Relaxed point defects in Zn2GaPN4 (I-4)

Each is one defect in a periodic cell, named by the atoms that it adds and removes. Nearby atoms may have rearranged, and its site needn't be the most stable one. Unless it was free, the lattice is the bulk crystal's, which may come from another functional.

One N vacancy (Ga10N39P10Zn20, charge +3), loosely relaxed in r2SCAN:
79
Lattice="-4.4714 0 8.479 -8.9427 4.4714 0 -6.707 -6.707 -4.2395" pbc="T T T"
N -7.996 -5.694 -3.076
N -9.851 -3.242 -3.081
N -12.5 -1.243 -3.075
Zn -11.18 -4.496 -2.108
Zn -6.712 -4.469 -2.113
P -13.413 -2.26 -2.125
P -8.966 -2.226 -2.142
Zn -11.157 0.003 -2.138
N -9.915 -5.789 -1.152
N -12.426 -3.162 -1.161
N -7.966 -3.151 -1.167
N -14.402 -1.319 -1.159
N -9.938 -1.325 -1.159
N -5.431 -1.274 -1.166
N -12.43 1.354 -1.139
Ga -6.869 -1.96 -0.234
Zn -13.195 -0.134 -0.191
Zn -8.973 -4.449 -0.006
Ga -15.619 -2.272 -0.017
Ga -11.17 -2.265 -0.008
Zn -8.981 0.02 -0.003
Zn -4.438 0.036 0.001
Ga -6.714 2.224 0.001
Ga -11.154 2.267 -0.001
Zn -8.947 4.461 0
N -16.524 -0.947 1.119
N -3.103 -0.938 1.136
N -5.793 0.968 1.147
N -14.728 -3.481 1.157
N -10.257 -3.484 1.167
N -12.108 -1.003 1.162
N -7.623 -1.028 1.181
N -10.279 0.993 1.158
N -7.621 3.478 1.155
P -11.176 -4.477 2.116
Zn -13.383 -2.294 2.099
Zn -8.993 -2.227 2.113
P -11.186 0.003 2.107
P -6.689 -0.005 2.118
P -2.196 0.032 2.12
Zn -8.931 2.223 2.119
Zn -17.972 -2.316 2.16
Zn -4.255 -2.04 2.288
P -15.872 -0.262 2.381
N -12.211 0.918 3.049
N -10.17 -5.393 3.072
N -12.148 -3.567 3.086
N -7.707 -3.562 3.109
N -16.647 -3.545 3.066
N -14.636 -0.941 3.095
N -10.214 -0.899 3.084
N -5.703 -0.95 3.065
N -7.681 0.888 3.073
N -10.175 3.561 3.081
Ga -13.398 -4.479 4.23
Zn -11.189 -2.229 4.23
Ga -8.943 0.001 4.229
Zn -11.152 2.242 4.236
Zn -6.708 2.22 4.233
Ga -9.03 -4.488 4.313
Zn -15.687 -2.334 4.317
Zn -6.695 -2.213 4.269
Ga -13.399 0.019 4.27
Ga -4.463 0.021 4.256
N -9.878 -3.202 5.421
N -12.499 -1.245 5.398
N -8.031 -1.246 5.39
N -14.342 1.243 5.398
N -5.384 1.25 5.396
N -9.846 1.258 5.382
N -12.512 3.195 5.37
P -8.938 -2.221 6.347
Zn -11.182 0.068 6.305
Zn -6.709 0.01 6.357
P -13.424 2.233 6.359
P -8.933 2.239 6.354
N -12.436 1.315 7.323
N -7.95 1.335 7.315
N -14.4 3.159 7.307

One N vacancy (Ga10N39P10Zn20, charge +1), loosely relaxed in r2SCAN:
79
Lattice="-4.4714 0 8.479 -8.9427 4.4714 0 -6.707 -6.707 -4.2395" pbc="T T T"
N -8.017 -5.709 -3.082
N -9.851 -3.222 -3.074
N -12.496 -1.24 -3.077
Zn -11.179 -4.47 -2.119
Zn -6.709 -4.468 -2.128
P -13.412 -2.231 -2.116
P -8.933 -2.232 -2.111
Zn -11.169 -0.004 -2.114
N -9.931 -5.797 -1.164
N -12.431 -3.148 -1.156
N -7.943 -3.152 -1.144
N -14.404 -1.305 -1.145
N -9.926 -1.325 -1.15
N -5.457 -1.339 -1.141
N -12.43 1.324 -1.139
Zn -8.966 -4.465 -0.009
Ga -6.674 -2.282 0.034
Ga -15.653 -2.247 -0.008
Ga -11.185 -2.236 -0.004
Zn -13.384 -0.004 -0.034
Zn -8.927 -0.018 0.003
Zn -4.473 0.013 -0.01
Ga -11.158 2.244 -0.004
Ga -6.707 2.239 0.006
N -16.576 -0.986 1.135
N -3.126 -0.963 1.133
N -14.741 -3.487 1.152
N -10.274 -3.476 1.157
N -12.117 -0.972 1.151
N -7.597 -1.025 1.166
N -10.261 0.986 1.154
N -5.793 0.982 1.16
N -7.621 3.493 1.166
P -11.183 -4.469 2.116
Zn -17.897 -2.249 2.132
Zn -13.416 -2.25 2.111
Zn -8.969 -2.226 2.115
P -15.697 -0.013 2.118
P -11.185 0.01 2.107
P -6.697 -0.011 2.116
P -2.219 0.013 2.116
Zn -8.932 2.229 2.118
Zn -4.358 -2.128 2.196
N -10.187 -5.382 3.075
N -16.635 -3.551 3.083
N -12.17 -3.557 3.078
N -7.704 -3.536 3.069
N -14.66 -0.893 3.051
N -10.213 -0.901 3.08
N -5.702 -0.939 3.072
N -12.192 0.93 3.058
N -7.689 0.89 3.078
N -10.189 3.552 3.077
Zn -11.175 -6.704 4.237
Ga -13.414 -4.469 4.24
Ga -8.951 -4.475 4.242
Zn -11.186 -2.235 4.235
Zn -6.708 -2.235 4.248
Ga -13.419 0.006 4.245
Ga -8.948 -0.003 4.239
Zn -6.711 2.228 4.234
Zn -15.649 -2.242 4.25
Ga -4.461 0.005 4.252
Zn -11.167 2.234 4.254
N -9.856 -3.221 5.395
N -12.499 -1.243 5.398
N -8.033 -1.249 5.404
N -14.333 1.247 5.404
N -9.86 1.239 5.406
N -5.387 1.247 5.394
N -12.499 3.214 5.396
P -8.944 -2.239 6.357
Zn -11.183 -0.008 6.376
Zn -6.709 0.005 6.363
P -13.412 2.233 6.365
P -8.943 2.236 6.36
N -12.427 1.32 7.332
N -7.955 1.326 7.321
N -14.399 3.155 7.315

One N vacancy (Ga10N39P10Zn20, charge -1), loosely relaxed in r2SCAN:
79
Lattice="-4.4714 0 8.479 -8.9427 4.4714 0 -6.707 -6.707 -4.2395" pbc="T T T"
Zn -6.712 -6.705 -4.234
N -7.99 -5.686 -3.06
N -9.817 -3.262 -2.999
N -12.522 -1.251 -3.046
Zn -11.174 -4.48 -2.081
Zn -6.676 -4.42 -2.093
P -13.437 -2.21 -2.073
P -8.899 -2.244 -2.061
Zn -11.196 -0.005 -2.1
N -5.418 -1.209 -1.315
N -12.43 1.353 -1.202
N -9.906 -5.79 -1.144
N -12.442 -3.143 -1.135
N -7.872 -3.107 -1.077
N -14.412 -1.282 -1.1
N -9.927 -1.329 -1.134
Zn -8.893 -4.459 0.029
Ga -15.673 -2.249 0.007
Ga -11.207 -2.211 0.018
Zn -8.928 -0.024 0.014
Zn -4.462 0.014 -0.032
Ga -11.197 2.248 -0.021
Ga -6.72 2.232 0.025
Ga -6.419 -2.207 0.056
Zn -13.604 0.202 0.155
N -7.587 -0.998 1.146
N -12.164 -0.942 1.134
N -3.106 -0.928 1.12
N -10.288 0.993 1.141
N -14.736 -3.488 1.155
N -10.27 -3.472 1.162
N -16.639 -1.107 1.203
N -5.78 0.991 1.163
N -7.632 3.498 1.188
Zn -4.562 -2.22 1.89
P -11.175 -4.472 2.119
Zn -17.927 -2.293 2.14
Zn -8.892 -2.263 2.097
Zn -13.427 -2.242 2.138
P -15.588 -0.148 2.112
P -11.225 0.02 2.097
P -6.697 -0.005 2.113
P -2.213 0.02 2.113
Zn -8.958 2.229 2.109
N -12.251 0.937 3.029
N -10.202 -5.39 3.087
N -16.644 -3.59 3.104
N -12.168 -3.557 3.075
N -7.661 -3.62 3.058
N -10.223 -0.894 3.053
N -5.696 -0.927 3.057
N -7.69 0.914 3.064
N -10.19 3.547 3.066
N -14.695 -1.067 3.212
Ga -8.928 -4.479 4.23
Zn -6.676 -2.283 4.181
Zn -11.178 -2.226 4.23
Ga -13.444 -0.034 4.24
Ga -8.953 0.008 4.21
Ga -4.455 -0.015 4.225
Zn -11.222 2.231 4.195
Zn -6.713 2.226 4.242
Ga -13.403 -4.466 4.254
Zn -15.675 -2.318 4.348
N -7.979 -1.243 5.309
N -9.837 -3.202 5.362
N -12.498 -1.255 5.414
N -14.331 1.226 5.408
N -5.37 1.246 5.383
N -9.859 1.277 5.36
N -12.516 3.198 5.392
P -8.914 -2.19 6.293
Zn -11.196 0.032 6.321
Zn -6.702 0.002 6.328
P -13.427 2.224 6.359
P -8.946 2.237 6.352
N -12.436 1.324 7.334
N -7.936 1.333 7.305
N -14.402 3.156 7.312

One N vacancy (Ga10N39P10Zn20, charge -3), loosely relaxed in r2SCAN:
79
Lattice="-4.4714 0 8.479 -8.9427 4.4714 0 -6.707 -6.707 -4.2395" pbc="T T T"
Zn -6.726 -6.694 -4.202
N -9.902 -3.238 -3.081
N -12.548 -1.273 -3.062
N -7.942 -5.624 -3.012
Zn -11.165 -4.495 -2.101
P -13.436 -2.255 -2.078
P -9.001 -2.23 -2.114
Zn -11.228 0.016 -2.134
Zn -6.613 -4.341 -1.911
N -3.443 -3.082 -1.268
N -5.412 -1.202 -1.312
N -12.418 -3.185 -1.155
N -10.004 -1.287 -1.179
N -9.897 -5.779 -1.134
N -8.048 -3.088 -1.141
N -14.374 -1.366 -1.095
Zn -8.886 -4.441 0.034
Ga -6.402 -2.425 -0.007
Ga -15.652 -2.22 0.033
Ga -11.231 -2.201 0.013
Zn -8.908 -0.082 0.016
Zn -4.459 -0.039 -0.014
Ga -11.228 2.228 0.013
Ga -6.715 2.203 0.006
Zn -13.64 0.387 0.17
N -7.526 -1.071 1.127
N -12.167 -0.933 1.148
N -3.044 -0.878 1.126
N -10.266 0.969 1.143
N -5.773 0.974 1.149
N -14.727 -3.498 1.167
N -10.291 -3.474 1.158
N -16.636 -1.084 1.226
N -7.623 3.463 1.16
Zn -4.515 -2.295 1.927
P -11.19 -4.465 2.121
Zn -17.913 -2.279 2.144
Zn -8.881 -2.276 2.096
Zn -13.444 -2.209 2.136
P -15.612 -0.016 2.112
P -11.196 0 2.117
P -6.676 -0.039 2.096
P -2.178 0.057 2.122
Zn -8.962 2.23 2.104
N -10.18 -0.943 3.038
N -7.691 0.9 3.03
N -10.224 -5.392 3.088
N -16.649 -3.615 3.087
N -7.73 -3.612 3.121
N -12.182 -3.55 3.073
N -5.684 -0.9 3.083
N -12.118 0.899 3.134
N -10.167 3.57 3.082
N -14.71 -1.011 3.176
Zn -6.673 -2.276 4.167
Zn -11.194 -2.224 4.236
Ga -13.441 -0.002 4.205
Ga -8.945 0.003 4.192
Ga -4.448 -0.009 4.231
Zn -6.719 2.211 4.23
Zn -11.179 2.256 4.225
Ga -13.397 -4.459 4.27
Ga -8.981 -4.479 4.262
Zn -15.71 -2.28 4.272
N -7.974 -1.223 5.295
N -9.853 -3.18 5.368
N -12.551 -1.255 5.384
N -14.326 1.243 5.394
N -5.381 1.244 5.392
N -9.833 1.259 5.368
N -12.508 3.205 5.408
P -8.911 -2.169 6.283
Zn -11.208 -0.01 6.319
Zn -6.696 -0.018 6.346
P -13.429 2.22 6.365
P -8.928 2.216 6.361
N -12.439 1.298 7.324
N -7.923 1.319 7.322
N -14.394 3.143 7.337

One N vacancy (Ga10N39P10Zn20, charge -2, atomic moments summing to 0.6 μB), loosely relaxed in r2SCAN:
79
Lattice="-4.4714 0 8.479 -8.9427 4.4714 0 -6.707 -6.707 -4.2395" pbc="T T T"
Zn -6.716 -6.699 -4.223
N -12.534 -1.261 -3.051
N -7.969 -5.662 -3.038
N -9.855 -3.26 -3.029
Zn -11.172 -4.49 -2.086
P -13.441 -2.231 -2.077
P -8.946 -2.238 -2.084
Zn -11.213 0.002 -2.107
Zn -6.653 -4.39 -2.022
N -5.415 -1.211 -1.317
N -9.964 -1.314 -1.151
N -12.416 1.363 -1.218
N -9.898 -5.786 -1.138
N -12.437 -3.162 -1.144
N -7.95 -3.098 -1.106
N -14.401 -1.322 -1.101
Zn -8.888 -4.451 0.036
Ga -6.396 -2.307 0.034
Ga -15.664 -2.244 0.018
Ga -11.228 -2.202 0.017
Zn -8.924 -0.049 0.017
Zn -4.462 -0.016 -0.023
Ga -11.209 2.242 -0.009
Ga -6.72 2.217 0.018
Zn -13.682 0.281 0.182
N -7.557 -1.025 1.133
N -12.181 -0.929 1.137
N -3.082 -0.91 1.128
N -10.284 0.982 1.141
N -14.732 -3.498 1.162
N -10.284 -3.47 1.158
N -16.641 -1.108 1.213
N -5.776 0.984 1.157
N -7.632 3.481 1.173
Zn -4.539 -2.235 1.925
P -11.182 -4.469 2.119
Zn -17.922 -2.291 2.15
Zn -8.886 -2.267 2.089
Zn -13.432 -2.236 2.14
P -15.589 -0.13 2.123
P -11.218 0.011 2.103
P -6.687 -0.019 2.107
P -2.196 0.032 2.119
Zn -8.961 2.225 2.107
N -10.21 -0.915 3.045
N -7.694 0.905 3.049
N -10.21 -5.389 3.085
N -16.647 -3.607 3.098
N -12.174 -3.558 3.077
N -7.675 -3.61 3.069
N -5.691 -0.907 3.078
N -12.195 0.924 3.076
N -10.18 3.551 3.074
N -14.695 -1.066 3.216
Ga -8.937 -4.48 4.231
Zn -6.672 -2.28 4.174
Zn -11.184 -2.227 4.234
Ga -13.445 -0.023 4.23
Ga -8.951 0.001 4.203
Ga -4.45 -0.008 4.233
Zn -11.202 2.238 4.214
Zn -6.719 2.215 4.235
Ga -13.402 -4.468 4.261
Zn -15.695 -2.314 4.33
N -7.977 -1.24 5.306
N -9.839 -3.199 5.359
N -12.519 -1.257 5.401
N -14.332 1.232 5.408
N -5.378 1.245 5.39
N -9.85 1.264 5.366
N -12.513 3.201 5.401
P -8.911 -2.19 6.292
Zn -11.203 0.011 6.324
Zn -6.703 -0.009 6.336
P -13.427 2.221 6.364
P -8.939 2.223 6.357
N -12.44 1.31 7.332
N -7.932 1.323 7.315
N -14.398 3.151 7.323

One N vacancy (Ga10N39P10Zn20, atomic moments summing to 0.7 μB), loosely relaxed in r2SCAN:
79
Lattice="-4.4714 0 8.479 -8.9427 4.4714 0 -6.707 -6.707 -4.2395" pbc="T T T"
Zn -6.707 -6.705 -4.237
N -8.006 -5.702 -3.072
N -12.507 -1.246 -3.057
N -9.831 -3.244 -3.031
Zn -11.175 -4.478 -2.095
Zn -6.701 -4.442 -2.107
P -13.423 -2.22 -2.09
P -8.913 -2.237 -2.08
Zn -11.179 -0.004 -2.106
N -9.916 -5.796 -1.153
N -5.432 -1.259 -1.236
N -12.417 1.349 -1.188
N -12.436 -3.147 -1.144
N -7.906 -3.129 -1.105
N -14.403 -1.286 -1.118
N -9.926 -1.325 -1.14
Zn -8.934 -4.457 0.01
Ga -6.51 -2.276 0.041
Ga -15.658 -2.244 0.001
Ga -11.201 -2.218 0.008
Zn -8.917 -0.027 0.012
Zn -4.463 0.017 -0.023
Zn -13.496 0.149 0.041
Ga -11.172 2.249 -0.016
Ga -6.71 2.237 0.019
N -7.574 -1.029 1.148
N -3.123 -0.954 1.129
N -12.15 -0.944 1.133
N -10.271 0.989 1.145
N -14.736 -3.484 1.152
N -10.275 -3.472 1.159
N -16.6 -1.035 1.175
N -5.782 0.984 1.161
N -7.626 3.498 1.181
Zn -4.493 -2.228 1.993
P -11.181 -4.472 2.114
Zn -17.909 -2.269 2.139
Zn -13.42 -2.243 2.116
Zn -8.936 -2.239 2.1
P -11.207 0.018 2.098
P -6.689 -0.019 2.111
P -2.22 0.011 2.114
Zn -8.942 2.228 2.114
P -15.695 -0.091 2.192
N -12.223 0.937 3.04
N -10.196 -5.386 3.08
N -16.637 -3.568 3.093
N -12.17 -3.557 3.073
N -7.716 -3.571 3.106
N -14.675 -0.985 3.149
N -10.22 -0.897 3.061
N -5.692 -0.948 3.057
N -7.685 0.893 3.064
N -10.186 3.552 3.072
Ga -13.408 -4.468 4.247
Zn -6.69 -2.254 4.23
Zn -11.184 -2.229 4.23
Ga -8.953 0.008 4.219
Ga -4.456 -0.014 4.232
Zn -11.197 2.236 4.216
Zn -6.713 2.223 4.234
Ga -8.964 -4.481 4.261
Zn -15.659 -2.289 4.309
Ga -13.422 -0.009 4.251
N -8.007 -1.235 5.35
N -9.854 -3.202 5.385
N -12.496 -1.25 5.409
N -14.325 1.24 5.411
N -5.377 1.244 5.383
N -9.86 1.263 5.378
N -12.5 3.209 5.396
P -8.926 -2.202 6.32
Zn -6.703 0.005 6.344
Zn -11.186 0.013 6.351
P -13.412 2.232 6.365
P -8.943 2.238 6.353
N -12.427 1.323 7.337
N -7.943 1.332 7.309
N -14.397 3.159 7.313

One N vacancy (Ga10N39P10Zn20, charge +2, atomic moments summing to 0.6 μB), loosely relaxed in r2SCAN:
79
Lattice="-4.4714 0 8.479 -8.9427 4.4714 0 -6.707 -6.707 -4.2395" pbc="T T T"
N -8.008 -5.708 -3.083
N -9.851 -3.235 -3.078
N -12.498 -1.246 -3.077
Zn -11.179 -4.484 -2.113
Zn -6.71 -4.477 -2.127
P -13.411 -2.251 -2.123
P -8.95 -2.231 -2.128
Zn -11.165 -0.005 -2.127
N -9.925 -5.797 -1.162
N -12.429 -3.158 -1.159
N -7.959 -3.163 -1.16
N -14.407 -1.32 -1.156
N -9.931 -1.328 -1.155
N -5.442 -1.311 -1.154
N -12.43 1.332 -1.138
Ga -6.778 -2.123 -0.103
Zn -13.289 -0.085 -0.113
Zn -8.97 -4.469 -0.006
Ga -15.641 -2.265 -0.012
Ga -11.176 -2.253 -0.007
Zn -8.952 -0.001 -0.004
Zn -4.454 0.023 -0.003
Ga -11.154 2.25 -0.003
Ga -6.712 2.229 0.001
N -16.567 -0.99 1.134
N -3.115 -0.956 1.133
N -14.734 -3.489 1.152
N -10.265 -3.484 1.159
N -12.11 -0.994 1.16
N -7.617 -1.023 1.175
N -10.269 0.983 1.155
N -5.792 0.975 1.152
N -7.622 3.482 1.159
P -11.18 -4.476 2.113
Zn -17.929 -2.282 2.136
Zn -13.406 -2.272 2.108
Zn -8.98 -2.234 2.12
P -11.181 0 2.109
P -6.693 -0.006 2.116
P -2.209 0.017 2.117
Zn -8.932 2.223 2.117
Zn -4.307 -2.088 2.247
P -15.757 -0.108 2.223
N -10.178 -5.393 3.069
N -16.641 -3.551 3.072
N -12.16 -3.565 3.078
N -7.714 -3.549 3.094
N -14.655 -0.931 3.085
N -10.211 -0.906 3.084
N -5.705 -0.945 3.067
N -12.201 0.916 3.054
N -7.685 0.887 3.076
N -10.185 3.549 3.076
Ga -13.406 -4.476 4.233
Zn -11.188 -2.239 4.232
Ga -8.945 -0.004 4.235
Zn -11.162 2.23 4.243
Zn -6.709 2.222 4.233
Ga -8.984 -4.487 4.271
Zn -15.668 -2.291 4.279
Zn -6.704 -2.231 4.253
Ga -13.415 0.003 4.255
Ga -4.462 0.008 4.252
N -9.865 -3.218 5.406
N -8.032 -1.252 5.398
N -12.498 -1.248 5.397
N -14.338 1.241 5.4
N -9.855 1.241 5.396
N -5.385 1.244 5.393
N -12.505 3.2 5.381
Zn -11.185 0.019 6.342
P -8.939 -2.238 6.351
Zn -6.707 0.002 6.358
P -13.417 2.229 6.359
P -8.938 2.234 6.354
N -12.43 1.314 7.324
N -7.953 1.326 7.316
N -14.4 3.152 7.309
Zn -13.413 4.463 8.474

One N vacancy (Ga10N39P10Zn20, charge +3), relaxed in HSE06:
79
Lattice="-4.4714 0 8.479 -8.9427 4.4714 0 -6.707 -6.707 -4.2395" pbc="T T T"
N -8.002 -5.691 -3.076
N -9.846 -3.244 -3.081
N -12.508 -1.245 -3.075
Zn -11.182 -4.499 -2.111
Zn -6.714 -4.466 -2.111
P -13.414 -2.262 -2.128
P -8.969 -2.231 -2.142
Zn -11.155 0.002 -2.14
N -9.916 -5.798 -1.153
N -12.425 -3.154 -1.164
N -7.966 -3.141 -1.166
N -14.403 -1.328 -1.163
N -9.938 -1.334 -1.159
N -5.432 -1.286 -1.161
N -12.432 1.361 -1.139
Ga -6.882 -1.944 -0.245
Zn -13.189 -0.143 -0.203
Zn -8.972 -4.451 -0.009
Ga -15.616 -2.275 -0.018
Ga -11.169 -2.269 -0.007
Zn -8.987 0.026 -0.005
Zn -4.438 0.036 0.001
Ga -6.714 2.221 0.001
Ga -11.156 2.263 -0.003
Zn -8.949 4.463 0.002
N -16.497 -0.935 1.112
N -3.092 -0.937 1.135
N -5.801 0.967 1.146
N -14.731 -3.48 1.157
N -10.262 -3.486 1.166
N -12.101 -1.001 1.16
N -7.617 -1.033 1.182
N -10.288 0.994 1.159
N -7.614 3.475 1.153
P -11.175 -4.477 2.118
Zn -13.381 -2.293 2.098
Zn -8.995 -2.228 2.115
P -11.187 0.003 2.108
P -6.69 -0.007 2.117
P -2.195 0.035 2.119
Zn -8.934 2.225 2.118
Zn -17.978 -2.321 2.161
Zn -4.242 -2.026 2.296
P -15.884 -0.277 2.395
N -12.216 0.91 3.048
N -10.168 -5.386 3.072
N -16.648 -3.554 3.064
N -12.147 -3.573 3.086
N -7.707 -3.573 3.113
N -14.635 -0.927 3.09
N -10.214 -0.891 3.085
N -5.703 -0.945 3.064
N -7.683 0.88 3.071
N -10.175 3.572 3.082
Ga -13.397 -4.477 4.232
Zn -11.191 -2.228 4.234
Ga -8.939 0 4.229
Zn -11.149 2.245 4.239
Zn -6.705 2.219 4.231
Ga -9.033 -4.489 4.318
Zn -15.688 -2.339 4.322
Zn -6.693 -2.213 4.274
Ga -13.399 0.019 4.273
Ga -4.467 0.023 4.255
N -9.873 -3.202 5.422
N -12.509 -1.243 5.404
N -8.039 -1.246 5.393
N -14.334 1.242 5.4
N -5.375 1.249 5.398
N -9.835 1.259 5.379
N -12.522 3.198 5.37
P -8.94 -2.222 6.349
Zn -11.176 0.074 6.3
Zn -6.708 0.012 6.358
P -13.424 2.232 6.359
P -8.931 2.24 6.352
N -12.433 1.322 7.319
N -7.948 1.345 7.316
N -14.401 3.15 7.307

One N vacancy (Ga10N39P10Zn20, charge +2, atomic moments summing to 0.5 μB), loosely relaxed in HSE06:
79
Lattice="-4.4714 0 8.479 -8.9427 4.4714 0 -6.707 -6.707 -4.2395" pbc="T T T"
N -8.015 -5.706 -3.079
N -9.849 -3.239 -3.08
N -12.507 -1.249 -3.074
Zn -11.182 -4.489 -2.117
Zn -6.711 -4.477 -2.122
P -13.413 -2.255 -2.124
P -8.959 -2.235 -2.134
Zn -11.162 -0.005 -2.132
N -9.925 -5.805 -1.159
N -12.427 -3.153 -1.159
N -7.961 -3.151 -1.163
N -14.406 -1.33 -1.155
N -9.934 -1.338 -1.155
N -5.444 -1.315 -1.156
N -12.432 1.342 -1.139
Ga -6.816 -2.069 -0.148
Zn -13.271 -0.097 -0.131
Zn -8.965 -4.469 -0.005
Ga -15.637 -2.265 -0.008
Ga -11.175 -2.261 -0.003
Zn -8.966 0.007 -0.004
Zn -4.449 0.022 -0.002
Ga -11.158 2.249 -0.003
Ga -6.711 2.227 0.001
Zn -8.944 4.464 -0.002
N -16.542 -0.979 1.137
N -3.107 -0.958 1.138
N -14.738 -3.489 1.154
N -10.27 -3.489 1.161
N -12.102 -0.996 1.16
N -7.613 -1.028 1.176
N -10.281 0.986 1.158
N -5.801 0.969 1.15
N -7.616 3.476 1.16
P -11.179 -4.48 2.118
Zn -17.928 -2.281 2.139
Zn -13.403 -2.275 2.111
Zn -8.98 -2.242 2.124
P -11.184 -0.001 2.111
P -6.692 -0.011 2.117
P -2.208 0.019 2.119
Zn -8.935 2.223 2.12
Zn -4.302 -2.086 2.248
P -15.742 -0.103 2.221
N -10.178 -5.386 3.074
N -16.643 -3.565 3.071
N -12.158 -3.574 3.082
N -7.706 -3.566 3.095
N -14.652 -0.921 3.082
N -10.211 -0.9 3.084
N -5.704 -0.942 3.066
N -12.204 0.909 3.054
N -7.686 0.876 3.075
N -10.182 3.562 3.08
Ga -13.406 -4.477 4.235
Zn -11.189 -2.239 4.235
Ga -8.943 -0.007 4.234
Zn -11.159 2.236 4.245
Zn -6.707 2.22 4.233
Ga -8.984 -4.489 4.274
Zn -15.672 -2.292 4.278
Zn -6.701 -2.233 4.259
Ga -13.413 0.006 4.255
Ga -4.465 0.01 4.254
N -9.861 -3.221 5.409
N -8.04 -1.254 5.399
N -12.509 -1.247 5.401
N -14.328 1.239 5.402
N -9.843 1.245 5.389
N -5.378 1.242 5.396
N -12.513 3.204 5.384
P -8.942 -2.239 6.349
Zn -11.183 0.037 6.327
Zn -6.707 0.003 6.36
P -13.418 2.23 6.36
P -8.936 2.233 6.354
N -12.43 1.321 7.324
N -7.951 1.334 7.317
N -14.401 3.144 7.311

One N vacancy (Ga10N39P10Zn20, charge +1), loosely relaxed in HSE06:
79
Lattice="-4.4714 0 8.479 -8.9427 4.4714 0 -6.707 -6.707 -4.2395" pbc="T T T"
N -8.025 -5.709 -3.082
N -9.846 -3.223 -3.074
N -12.504 -1.241 -3.078
Zn -11.18 -4.47 -2.119
Zn -6.71 -4.469 -2.127
P -13.411 -2.232 -2.118
P -8.939 -2.232 -2.113
Zn -11.168 -0.004 -2.117
N -9.932 -5.804 -1.162
N -12.43 -3.139 -1.156
N -7.945 -3.145 -1.148
N -14.405 -1.316 -1.148
N -9.928 -1.331 -1.148
N -5.461 -1.35 -1.134
N -12.432 1.33 -1.138
Zn -8.962 -4.467 -0.009
Ga -6.699 -2.261 0.018
Ga -15.65 -2.246 -0.005
Ga -11.185 -2.237 -0.001
Zn -13.378 -0.017 -0.041
Zn -8.932 -0.011 0.003
Zn -4.468 0.01 -0.005
Ga -11.159 2.242 -0.004
Ga -6.706 2.239 0.006
N -16.557 -0.979 1.136
N -3.117 -0.967 1.139
N -14.748 -3.488 1.153
N -10.28 -3.478 1.157
N -12.109 -0.974 1.155
N -7.594 -1.025 1.169
N -10.27 0.987 1.157
N -5.8 0.98 1.16
N -7.614 3.49 1.166
P -11.182 -4.469 2.118
Zn -17.894 -2.245 2.127
Zn -13.42 -2.249 2.113
Zn -8.969 -2.23 2.118
P -15.678 0.007 2.102
P -11.185 0.01 2.111
P -6.696 -0.011 2.117
P -2.219 0.014 2.118
Zn -8.934 2.231 2.12
Zn -4.359 -2.131 2.199
N -14.661 -0.879 3.046
N -10.185 -5.374 3.075
N -16.638 -3.561 3.081
N -12.17 -3.563 3.078
N -7.696 -3.545 3.065
N -10.212 -0.896 3.082
N -5.702 -0.933 3.072
N -12.196 0.921 3.059
N -7.69 0.881 3.079
N -10.187 3.563 3.078
Zn -11.175 -6.703 4.236
Ga -13.414 -4.467 4.24
Ga -8.947 -4.473 4.241
Zn -15.649 -2.24 4.243
Zn -11.187 -2.237 4.239
Ga -13.421 0.004 4.244
Ga -8.948 -0.007 4.242
Zn -6.71 2.23 4.234
Zn -6.707 -2.236 4.251
Ga -4.463 0.007 4.253
Zn -11.165 2.236 4.251
N -9.849 -3.224 5.398
N -8.042 -1.252 5.409
N -12.509 -1.243 5.401
N -14.323 1.246 5.405
N -9.851 1.238 5.404
N -5.379 1.247 5.396
N -12.505 3.216 5.396
P -8.947 -2.241 6.361
Zn -11.183 -0.005 6.372
Zn -6.707 0.004 6.363
P -13.411 2.233 6.364
P -8.943 2.234 6.36
N -12.424 1.328 7.33
N -7.954 1.332 7.321
N -14.4 3.146 7.316

One N vacancy (Ga10N39P10Zn20, atomic moments summing to 0.7 μB), relaxed in HSE06:
79
Lattice="-4.4714 0 8.479 -8.9427 4.4714 0 -6.707 -6.707 -4.2395" pbc="T T T"
Zn -6.71 -6.705 -4.233
N -8.017 -5.701 -3.071
N -12.517 -1.247 -3.056
N -9.824 -3.243 -3.032
Zn -11.175 -4.476 -2.094
Zn -6.702 -4.445 -2.102
P -13.424 -2.221 -2.089
P -8.916 -2.237 -2.082
Zn -11.178 -0.003 -2.109
N -5.435 -1.266 -1.234
N -12.414 1.359 -1.193
N -9.917 -5.802 -1.15
N -12.435 -3.139 -1.142
N -7.906 -3.121 -1.109
N -14.404 -1.296 -1.118
N -9.927 -1.332 -1.14
Zn -8.931 -4.456 0.01
Ga -6.522 -2.27 0.033
Ga -15.658 -2.241 0.004
Ga -11.2 -2.217 0.008
Zn -8.918 -0.025 0.012
Zn -4.459 0.013 -0.018
Zn -13.49 0.144 0.032
Ga -11.172 2.247 -0.016
Ga -6.709 2.236 0.02
N -7.569 -1.033 1.149
N -3.111 -0.958 1.133
N -12.143 -0.948 1.134
N -10.28 0.988 1.146
N -14.745 -3.485 1.153
N -10.282 -3.473 1.159
N -16.582 -1.025 1.181
N -5.789 0.984 1.162
N -7.618 3.495 1.182
Zn -4.49 -2.23 1.999
P -11.181 -4.472 2.115
Zn -17.909 -2.265 2.137
Zn -13.425 -2.242 2.117
Zn -8.933 -2.243 2.104
P -11.208 0.015 2.099
P -6.69 -0.02 2.109
P -2.22 0.012 2.117
Zn -8.944 2.228 2.115
P -15.677 -0.07 2.181
N -12.224 0.924 3.042
N -10.197 -5.379 3.082
N -16.64 -3.576 3.093
N -12.172 -3.563 3.072
N -7.712 -3.585 3.107
N -14.68 -0.973 3.145
N -10.219 -0.892 3.06
N -5.692 -0.941 3.054
N -7.687 0.886 3.063
N -10.185 3.562 3.075
Ga -13.408 -4.466 4.246
Zn -6.688 -2.252 4.227
Zn -11.185 -2.23 4.232
Ga -13.424 -0.01 4.25
Ga -8.952 0.004 4.217
Ga -4.459 -0.017 4.23
Zn -11.196 2.233 4.215
Zn -6.713 2.224 4.236
Ga -8.965 -4.482 4.262
Zn -15.66 -2.287 4.307
N -8.014 -1.237 5.35
N -9.849 -3.205 5.388
N -12.505 -1.249 5.409
N -14.316 1.24 5.408
N -5.368 1.242 5.384
N -9.848 1.262 5.376
N -12.507 3.21 5.397
P -8.928 -2.202 6.32
Zn -11.185 0.017 6.349
Zn -6.703 0.005 6.344
P -13.412 2.232 6.364
P -8.944 2.237 6.354
N -12.426 1.332 7.336
N -7.943 1.339 7.311
N -14.397 3.151 7.313
